Relaxed surfaces of MgTiN2 (R-3m)

Miller indices refer to the conventional cell with roughly a = 3.0 Å, c = 14.9 Å. A slab's termination, or an adsorbate's site, needn't be the most stable one. Unless it was free, the lattice is the bulk crystal's, which may come from another functional.

A (10-14) slab (7 Mg, 14 N and 7 Ti atoms), relaxed in PBEsol:
28
Lattice="2.9992 0 0 0 6.0554 0 0 0 27.605" pbc="T T F"
N 0 3.232 7.347
Mg 1.5 1.623 7.373
Ti 1.5 4.564 7.542
N 0 6.052 7.485
Ti 0 0.128 9.489
N 1.5 4.672 9.47
N 1.5 1.488 9.601
Mg 0 3.081 9.556
N 0 0.119 11.611
Ti 1.5 1.528 11.693
N 0 2.974 11.735
Mg 1.5 4.576 11.661
N 1.5 1.599 13.741
Mg 0 0 13.803
Ti 0 3.028 13.803
N 1.5 4.456 13.864
Mg 1.5 1.479 15.944
N 0 3.082 15.87
Ti 1.5 4.527 15.912
N 0 5.937 15.994
Mg 0 2.974 18.049
N 1.5 4.567 18.004
N 1.5 1.383 18.135
Ti 0 5.927 18.116
N 0 0.003 20.12
Ti 1.5 1.492 20.063
Mg 1.5 4.432 20.232
N 0 2.823 20.258
